Relaxed structures: I4mm BaSrTi2O6(110) [perovskite (100)] on Pm-3m KZnF3(100)

1 cell of BaSrTi2O6(110) on 2 of KZnF3(100), with [1-1-1] along [011]; the film is strained by +2.3% and +1.8% in the plane and −1.0% along its normal. The learned potential PET-MAD placed the film on the substrate, for up to three pairs of terminations. DFT then relaxed up to 6 Å on each side of the interface, with the rest of the substrate held and the rest of the film rigid, and the same atoms of each slab alone.

The interface (5 Ba, 30 F, 10 K, 30 O, 5 Sr, 10 Ti and 10 Zn atoms), relaxed in r2SCAN+rVV10:
100
Lattice="4.0344 4.0344 0 -4.0344 4.0344 0 0 0 51.2" pbc="T T F"
F 2.012 2.016 6.801
F 2.012 6.05 6.801
K -0.003 4.032 6.969
K 4.032 4.032 6.969
F -0.003 2.014 8.837
Zn 2.014 2.017 8.794
F -2.021 4.034 8.837
F 2.014 4.034 8.837
F -0.003 6.049 8.837
Zn 2.014 6.051 8.794
F 2.016 2.016 10.823
F 2.016 6.05 10.823
K -0.002 4.03 10.859
K -0.002 8.065 10.859
Zn -2.017 2.017 12.839
F 0 2.017 12.839
Zn 2.017 2.017 12.839
F -2.017 4.034 12.839
F 2.017 4.034 12.839
F 0 6.052 12.839
K 0 0 14.856
F -2.017 2.017 14.856
F 2.017 2.017 14.856
K 0 4.034 14.856
Zn -2.017 2.017 16.874
F 0 2.017 16.874
Zn 2.017 2.017 16.874
F -2.017 4.034 16.874
F 2.017 4.034 16.874
F 0 6.052 16.874
K 0 0 18.891
F -2.017 2.017 18.891
F 2.017 2.017 18.891
K 0 4.034 18.891
Zn -2.018 2.018 20.909
F 0.002 2.014 20.902
F -2.011 4.036 20.887
F 2.014 4.035 20.891
Zn -2.014 6.053 20.908
F 0.001 6.059 20.881
K 0.004 0.007 22.817
K 0.002 4.04 22.859
F -1.989 6.045 22.925
F 1.993 6.054 22.924
F -2.247 4.03 24.82
F 2.251 4.029 24.803
F 0.003 2.305 24.886
F 0.004 5.723 24.979
Zn -2.022 6.044 24.969
Zn 2.017 6.042 24.971
O 1.995 2.041 26.919
O -1.935 2.077 26.921
Ba -0.032 8.028 26.905
Sr -0.071 3.957 27.006
Ti 1.914 1.916 28.827
O -1.998 4.078 28.836
O 2.006 4.077 28.826
Ti 1.919 5.951 28.825
O 0.045 6.067 28.811
O 0.043 1.994 28.867
O -2.01 2.043 30.784
Sr 3.944 3.949 30.795
Ba -0.049 3.989 30.798
O -1.95 6.108 30.788
Ti 1.909 1.917 32.727
O 0.055 2.025 32.723
O -1.998 4.085 32.734
O 2.037 4.085 32.72
Ti 1.909 5.951 32.726
O 0.054 6.059 32.732
O 2.027 2.049 34.679
O -1.967 2.065 34.679
Sr -0.079 3.946 34.678
Ba 3.984 3.987 34.678
Ti 1.909 1.917 36.629
O 0.054 2.024 36.635
O -1.998 4.085 36.623
O 2.036 4.085 36.637
Ti 1.909 5.951 36.629
O 0.055 6.059 36.626
O -2.007 2.049 38.582
Ba -0.051 3.987 38.581
O -1.967 6.099 38.582
Sr -0.079 7.98 38.581
Ti 1.897 1.902 40.501
O 0.059 2.023 40.516
O -2.011 4.096 40.523
O 2.038 4.097 40.511
Ti 1.901 5.938 40.503
O 0.061 6.071 40.52
O 2.034 2.046 42.469
O -1.965 2.066 42.472
Ba 3.988 3.988 42.54
Sr -0.079 3.957 42.632
Ti 1.908 1.912 44.309
Ti 1.901 5.937 44.311
O 0.101 2.077 44.415
O -1.961 4.135 44.41
O 2.033 4.13 44.41
O 0.096 6.065 44.405

The strained slab of I4mm BaSrTi2O6(110) [perovskite (100)] alone (5 Ba, 30 O, 5 Sr and 10 Ti atoms), relaxed in r2SCAN+rVV10:
50
Lattice="4.0344 4.0344 0 -4.0344 4.0344 0 0 0 30.72" pbc="T T F"
O 2.002 2.023 6.607
O -1.915 2.114 6.614
Ba 3.979 3.982 6.623
Sr -0.092 3.933 6.897
Ti 1.924 1.925 8.485
O -2.033 4.066 8.543
O 2.012 4.067 8.488
O 0.03 6.045 8.478
Ti 1.928 5.965 8.484
O 0.03 2 8.554
O -2.01 2.038 10.479
Ba -0.045 3.994 10.522
Sr 3.949 3.954 10.508
O -1.944 6.119 10.487
Ti 1.913 1.922 12.42
O 0.058 2.029 12.417
O -1.995 4.09 12.428
O 2.04 4.09 12.414
Ti 1.912 5.956 12.42
O 0.058 6.063 12.425
O -1.964 2.069 14.373
O 2.03 2.053 14.373
Sr -0.076 3.95 14.372
Ba 3.987 3.992 14.372
Ti 1.912 1.922 16.323
O 0.057 2.029 16.328
O -1.994 4.09 16.317
O 2.039 4.09 16.331
Ti 1.913 5.956 16.323
O 0.058 6.064 16.32
O -2.004 2.053 18.275
O 2.07 2.069 18.275
Ba -0.048 3.992 18.275
Sr -0.076 7.985 18.275
Ti 1.901 1.907 20.195
O 0.062 2.028 20.209
O -2.008 4.1 20.216
O 2.041 4.101 20.205
Ti 1.904 5.943 20.197
O 0.065 6.076 20.213
O -1.962 2.071 22.165
O 2.038 2.05 22.162
Ba 3.991 3.993 22.233
Sr -0.076 3.962 22.325
Ti 1.911 1.916 24.003
Ti 1.904 5.942 24.005
O 0.104 2.081 24.109
O -1.958 4.14 24.104
O 2.037 4.135 24.104
O 0.099 6.069 24.099

The interface (5 Ba, 30 F, 10 K, 30 O, 5 Sr, 10 Ti and 10 Zn atoms), relaxed in r2SCAN+rVV10:
100
Lattice="4.0344 4.0344 0 -4.0344 4.0344 0 0 0 51.2" pbc="T T F"
F -0.006 2.02 6.773
Zn 2.01 2.018 6.839
F -2.027 4.033 6.771
F 2.008 4.033 6.771
F -0.006 6.055 6.773
Zn 2.01 6.052 6.839
F 2.013 2.017 8.825
K -0.005 4.034 8.757
K 4.029 4.034 8.757
F 2.013 6.051 8.825
F -0.004 2.017 10.835
Zn 2.013 2.019 10.84
F -2.022 4.036 10.837
F 2.012 4.036 10.837
F -0.004 6.051 10.835
Zn 2.013 6.053 10.84
K 0 0 12.85
F -2.017 2.017 12.85
F 2.017 2.017 12.85
K 0 4.034 12.85
Zn -2.017 2.017 14.868
F 0 2.017 14.868
Zn 2.017 2.017 14.868
F -2.017 4.034 14.868
F 2.017 4.034 14.868
F 0 6.052 14.868
K 0 0 16.885
F -2.017 2.017 16.885
F 2.017 2.017 16.885
K 0 4.034 16.885
Zn -2.017 2.017 18.902
F 0 2.017 18.902
Zn 2.017 2.017 18.902
F -2.017 4.034 18.902
F 2.017 4.034 18.902
F 0 6.052 18.902
F -2.017 2.016 20.915
K -4.033 4.033 20.911
K 0.001 4.034 20.911
F -2.014 6.054 20.914
Zn -2.015 2.016 22.927
F 0.004 2.011 22.919
F -2.016 4.035 22.919
F 2.011 4.034 22.925
Zn -2.016 6.05 22.927
F 0.003 6.048 22.924
K -0.022 4.007 24.917
K -0.026 8.039 24.917
F -1.98 2.051 24.953
F -1.99 6.076 24.956
O 2.044 4.098 26.946
O 0.066 6.074 26.943
O 0.062 1.998 26.953
O -2.032 4.091 26.951
Ti -2.154 5.91 26.993
Ti 1.888 5.921 26.993
Sr 3.932 3.931 28.794
Ba -0.061 3.968 28.846
O -2.007 2.028 28.877
O -1.968 6.093 28.874
O 0.045 2.012 30.82
O -2.013 4.074 30.828
O 2.012 4.073 30.821
Ti -2.139 5.924 30.831
Ti 1.893 5.923 30.832
O 0.043 6.041 30.827
O -1.976 2.048 32.763
O 2.019 2.032 32.763
Sr -0.087 3.929 32.763
Ba -0.059 8.005 32.762
Ti 1.901 1.901 34.713
O 0.046 2.008 34.719
O -2.006 4.069 34.707
O 2.028 4.069 34.721
Ti 1.901 5.935 34.714
O 0.047 6.043 34.71
O -2.015 2.032 36.666
Ba -0.059 3.971 36.665
O -1.976 6.083 36.666
Sr -0.087 7.964 36.666
Ti 1.901 1.901 38.616
O 0.047 2.008 38.613
O -2.006 4.069 38.624
O 2.029 4.069 38.61
Ti 1.901 5.935 38.616
O 0.046 6.042 38.621
O -1.952 2.068 40.545
Sr -0.098 3.93 40.53
Ba -0.06 8.002 40.518
O 2.012 2.019 40.553
O 1.989 4.045 42.497
O 0.019 6.012 42.484
O 0.018 1.985 42.563
O -2.038 4.046 42.552
Ti -2.121 5.941 42.553
Ti 1.91 5.936 42.552
Sr -0.106 7.939 44.134
Ba -0.071 3.956 44.416
O 1.993 6.043 44.426
O -1.927 6.127 44.419

The strained slab of I4mm BaSrTi2O6(110) [perovskite (100)] alone (5 Ba, 30 O, 5 Sr and 10 Ti atoms), relaxed in r2SCAN+rVV10:
50
Lattice="4.0344 4.0344 0 -4.0344 4.0344 0 0 0 30.72" pbc="T T F"
O 0.092 2.023 6.629
O -2.003 4.12 6.625
O 2.072 4.127 6.623
O 0.097 6.102 6.619
Ti -2.135 5.926 6.717
Ti 1.905 5.936 6.718
Sr -0.079 7.986 8.39
Ba -0.046 3.982 8.485
O -2.002 2.034 8.556
O -1.966 6.092 8.552
O 0.053 2.021 10.505
O -2.002 4.081 10.513
O 2.017 4.08 10.504
Ti -2.136 5.925 10.522
Ti 1.895 5.923 10.524
O 0.051 6.045 10.511
O 2.024 2.036 12.445
O -1.97 2.053 12.445
Sr -0.082 3.934 12.445
Ba -0.054 8.01 12.445
O 0.051 2.012 14.401
O -2.001 4.073 14.389
O 2.033 4.073 14.403
Ti -2.129 5.939 14.395
Ti 1.906 5.939 14.396
O 0.052 6.047 14.393
O -2.01 2.037 16.348
Ba -0.054 3.975 16.347
O -1.97 6.087 16.348
Sr -0.082 7.968 16.348
O 0.052 2.013 18.295
O -2.001 4.073 18.306
O 2.034 4.073 18.292
Ti -2.128 5.939 18.298
Ti 1.906 5.939 18.298
O 0.051 6.046 18.303
O 2.018 2.024 20.236
O -1.947 2.072 20.227
Sr -0.093 3.934 20.212
Ba -0.055 8.006 20.2
O 0.023 1.989 22.245
O -2.033 4.05 22.234
O 1.994 4.05 22.179
Ti -2.116 5.945 22.236
Ti 1.915 5.94 22.234
O 0.024 6.016 22.167
Sr -0.101 7.943 23.816
Ba -0.066 3.961 24.098
O 1.998 6.047 24.108
O -1.922 6.132 24.102

The interface (5 Ba, 30 F, 10 K, 30 O, 5 Sr, 10 Ti and 10 Zn atoms), relaxed in r2SCAN+rVV10:
100
Lattice="4.0344 4.0344 0 -4.0344 4.0344 0 0 0 51.2" pbc="T T F"
F 2.012 2.016 6.721
F 2.012 6.05 6.721
K -0.003 4.032 6.89
K 4.032 4.032 6.89
Zn 2.014 2.017 8.714
Zn 2.014 6.051 8.714
F -0.003 2.014 8.758
F -2.021 4.034 8.758
F 2.014 4.034 8.758
F -0.003 6.049 8.758
F 2.016 2.016 10.744
F 2.016 6.05 10.744
K -0.002 4.03 10.78
K -0.002 8.065 10.78
Zn -2.017 2.017 12.76
F 0 2.017 12.76
Zn 2.017 2.017 12.76
F -2.017 4.034 12.76
F 2.017 4.034 12.76
F 0 6.052 12.76
K 0 0 14.777
F -2.017 2.017 14.777
F 2.017 2.017 14.777
K 0 4.034 14.777
Zn -2.017 2.017 16.794
F 0 2.017 16.794
Zn 2.017 2.017 16.794
F -2.017 4.034 16.794
F 2.017 4.034 16.794
F 0 6.052 16.794
K 0 0 18.811
F -2.017 2.017 18.811
F 2.017 2.017 18.811
K 0 4.034 18.811
Zn -2.018 2.021 20.825
F -0.001 2.024 20.833
Zn 2.017 2.02 20.82
F -2.021 4.037 20.816
F 2.02 4.038 20.813
F 0 6.051 20.832
K -0.004 0.009 22.814
F 2.018 2.025 22.836
K 0.001 4.043 22.816
F 2.016 6.051 22.844
F -2.019 4.037 24.612
F 2.019 4.031 24.628
Zn 2.013 2.055 24.845
Zn -2.022 2.063 24.862
F 0.002 1.94 25.018
F 0.001 5.966 25.02
O -2.009 5.879 26.904
O 2.029 5.864 26.909
Ti -0.038 1.609 27.054
O -0.069 3.897 27.118
Ti -0.063 5.643 27.054
O 0.042 7.931 27.109
Sr -2.069 3.671 28.82
O -0.012 1.83 28.923
Ba 1.978 3.74 28.874
O 0.034 5.879 28.923
Ti -0.119 1.664 30.881
O 0.01 3.857 30.883
Ti -0.12 5.7 30.879
O -1.975 5.825 30.862
O 2.06 5.827 30.866
O -0.01 7.891 30.875
O 0.042 1.828 32.81
Sr 1.931 3.709 32.81
Ba -2.076 3.751 32.81
O 0.002 5.847 32.811
Ti -0.116 1.681 34.761
O 0.012 3.849 34.755
Ti -0.116 5.715 34.761
O -1.971 5.822 34.766
O 2.064 5.823 34.758
O 0.011 7.883 34.769
O 0.002 1.812 36.713
Sr -2.104 3.709 36.713
Ba 1.959 3.751 36.712
O 0.042 5.863 36.713
Ti -0.116 1.681 38.663
O 0.011 3.849 38.671
Ti -0.116 5.715 38.664
O -1.97 5.823 38.66
O 2.064 5.822 38.669
O 0.012 7.883 38.657
O 0.066 1.848 40.592
Ba -2.077 3.748 40.565
Sr 1.92 3.71 40.577
O -0.005 5.834 40.601
O 2.036 5.792 42.532
O -0.028 7.86 42.544
Ti -0.107 1.682 42.6
O -0.02 3.826 42.6
Ti -0.104 5.721 42.601
O -1.999 5.799 42.611
Sr -2.123 3.684 44.181
O -0.024 1.788 44.473
Ba 1.947 3.736 44.463
O 0.091 5.907 44.467
